Relaxed structures: I4/mmm BaO2(001) on P-43m Cu3NbSe4(100)

4 cells of BaO2(001) on 2 of Cu3NbSe4(100), with [010] along [011]; the film is strained by +4.9% and +4.9% in the plane and −2.0% along its normal. The learned potential PET-MAD placed the film on the substrate, for up to three pairs of terminations. DFT then relaxed up to 6 Å on each side of the interface, with the rest of the substrate held and the rest of the film rigid, and the same atoms of each slab alone.

The interface (24 Ba, 24 Cu, 8 Nb, 48 O and 32 Se atoms), relaxed in r2SCAN+rVV10:
136
Lattice="5.6223 5.6223 0 -5.6223 5.6223 0 0 0 56" pbc="T T F"
Cu 2.804 2.813 7.215
Se -1.383 4.239 8.33
Se 1.382 7.003 8.327
Se -1.377 9.865 8.349
Se 1.373 1.376 8.351
Cu -2.77 5.608 9.75
Nb 2.81 8.432 9.661
Nb 2.809 2.81 9.8
Cu -0.012 2.856 9.752
Cu 2.76 5.633 9.752
Cu 0.01 8.381 9.751
Se 4.21 7.029 11.121
Se 1.406 9.831 11.122
Se 1.393 4.223 11.187
Se -1.401 7.014 11.185
Cu -2.811 2.811 12.544
Cu 2.811 2.811 12.544
Se 1.397 1.397 13.941
Se -1.397 4.226 13.941
Se 4.226 4.226 13.941
Se 1.397 7.019 13.941
Nb -2.811 2.811 15.355
Cu 0 2.811 15.355
Nb 2.811 2.811 15.355
Cu -2.811 5.622 15.355
Cu 2.811 5.622 15.355
Cu 0 8.433 15.355
Se -1.397 1.397 16.769
Se -4.226 4.226 16.769
Se 1.397 4.226 16.769
Se -1.397 7.019 16.769
Cu -2.811 2.811 18.166
Cu 2.811 2.811 18.166
Se 1.397 1.397 19.563
Se -1.397 4.226 19.563
Se 4.226 4.226 19.563
Se 1.397 7.019 19.563
Nb -2.811 2.811 20.977
Cu 0 2.811 20.977
Nb 2.811 2.811 20.977
Cu -2.811 5.622 20.977
Cu 2.811 5.622 20.977
Cu 0 8.433 20.977
Se -1.397 1.397 22.392
Se -4.226 4.226 22.392
Se 1.397 4.226 22.392
Se -1.397 7.019 22.392
Cu 2.796 8.421 23.755
Cu -2.778 8.463 23.812
Se -1.395 4.236 25.09
Se 4.243 4.247 25.223
Se 1.381 7.029 25.15
Se -4.177 7.056 25.189
Nb -2.803 2.832 26.524
Cu 0.026 2.891 26.513
Cu -2.714 5.657 26.539
Cu 2.784 5.649 26.569
Cu 0.022 8.432 26.6
Nb 2.829 2.837 26.671
Se -1.343 1.456 27.936
Se -4.15 4.298 27.979
Se 1.364 4.288 27.954
Se -1.342 7.019 27.987
Cu -2.3 3.341 29.102
O -1.38 3.765 30.689
O -1.792 9.348 30.713
O -4.569 6.297 30.763
O 1.391 6.661 30.755
Ba 1.237 3.966 31.394
Ba -1.958 6.55 31.399
Ba 4.061 6.574 31.442
Ba 0.835 9.195 31.425
O -2.116 3.788 31.985
O 1.067 1.256 32.135
O 0.798 6.549 32.118
O -1.762 9.475 32.191
O 0.985 3.826 33.992
O -1.79 6.574 33.992
O 3.816 6.636 33.994
O 1.05 9.457 33.992
Ba -1.78 3.798 34.72
Ba -4.581 6.615 34.739
Ba 1.028 6.604 34.733
Ba -1.783 9.413 34.757
O 1.03 3.798 35.469
O -1.781 6.61 35.469
O 3.841 6.61 35.469
O 1.03 9.421 35.469
O -1.779 3.798 37.32
O -4.59 6.609 37.32
O 1.032 6.609 37.32
O -1.779 9.421 37.32
Ba 1.032 3.801 38.064
Ba -1.779 6.612 38.064
Ba 3.843 6.612 38.064
Ba 1.032 9.424 38.064
O -1.781 3.799 38.808
O -4.593 6.61 38.808
O 1.03 6.61 38.808
O -1.781 9.421 38.808
O 1.032 3.798 40.659
O -1.779 6.609 40.659
O 3.843 6.609 40.659
O 1.032 9.421 40.659
Ba -1.779 3.801 41.404
Ba -4.59 6.612 41.404
Ba 1.032 6.612 41.404
Ba -1.779 9.424 41.404
O 1.03 3.798 42.148
O -1.781 6.61 42.148
O 3.841 6.61 42.148
O 1.03 9.421 42.148
O -1.779 3.798 43.999
O -4.59 6.609 43.999
O 1.032 6.609 43.999
O -1.779 9.421 43.999
Ba 1.017 3.795 44.74
Ba -1.794 6.606 44.74
Ba 3.829 6.606 44.74
Ba 1.017 9.417 44.74
O -1.793 3.797 45.475
O -4.604 6.608 45.475
O 1.018 6.608 45.475
O -1.793 9.419 45.475
O 1.025 3.796 47.306
O -1.786 6.607 47.306
O 3.836 6.607 47.306
O 1.025 9.418 47.306
Ba -1.792 3.785 48.047
Ba -4.604 6.596 48.047
Ba 1.019 6.596 48.047
Ba -1.792 9.407 48.047
O 1.016 3.784 48.802
O -1.795 6.595 48.802
O 3.827 6.595 48.802
O 1.016 9.406 48.802

The strained slab of I4/mmm BaO2(001) alone (24 Ba and 48 O atoms), relaxed in r2SCAN+rVV10:
72
Lattice="5.6223 5.6223 0 -5.6223 5.6223 0 0 0 32" pbc="T T F"
O -1.766 3.834 6.928
O -4.577 6.645 6.928
O 1.045 6.645 6.928
O -1.766 9.457 6.928
Ba 1.046 3.837 7.699
Ba -1.765 6.649 7.699
Ba 3.858 6.648 7.699
Ba 1.047 9.46 7.699
O -1.766 3.838 8.418
O -4.577 6.649 8.418
O 1.045 6.649 8.418
O -1.766 9.46 8.418
O 1.044 3.84 10.265
O -1.767 6.651 10.265
O 3.855 6.651 10.265
O 1.044 9.462 10.265
Ba -1.764 3.839 10.999
Ba -4.575 6.65 10.999
Ba 1.047 6.65 10.999
Ba -1.764 9.461 10.999
O 1.047 3.84 11.739
O -1.764 6.651 11.739
O 3.858 6.651 11.739
O 1.047 9.462 11.739
O -1.762 3.839 13.59
O -4.573 6.65 13.59
O 1.049 6.65 13.59
O -1.762 9.462 13.59
Ba 1.049 3.842 14.334
Ba -1.762 6.654 14.334
Ba 3.86 6.654 14.334
Ba 1.049 9.465 14.334
O -1.764 3.84 15.078
O -4.575 6.651 15.078
O 1.047 6.651 15.078
O -1.764 9.462 15.078
O 1.049 3.839 16.929
O -1.762 6.651 16.929
O 3.86 6.65 16.929
O 1.049 9.462 16.929
Ba -1.762 3.842 17.673
Ba -4.573 6.654 17.673
Ba 1.049 6.654 17.673
Ba -1.762 9.465 17.673
O 1.047 3.84 18.418
O -1.764 6.651 18.418
O 3.858 6.651 18.418
O 1.047 9.462 18.418
O -1.762 3.839 20.269
O -4.573 6.65 20.269
O 1.049 6.65 20.269
O -1.762 9.462 20.269
Ba 1.035 3.836 21.009
Ba -1.776 6.647 21.009
Ba 3.846 6.647 21.009
Ba 1.035 9.458 21.009
O -1.776 3.838 21.745
O -4.587 6.649 21.745
O 1.035 6.649 21.745
O -1.776 9.46 21.745
O 1.042 3.837 23.576
O -1.769 6.648 23.576
O 3.853 6.648 23.576
O 1.042 9.459 23.576
Ba -1.775 3.826 24.316
Ba -4.586 6.637 24.316
Ba 1.036 6.637 24.316
Ba -1.775 9.448 24.316
O 1.033 3.825 25.072
O -1.778 6.636 25.072
O 3.844 6.636 25.072
O 1.033 9.448 25.072
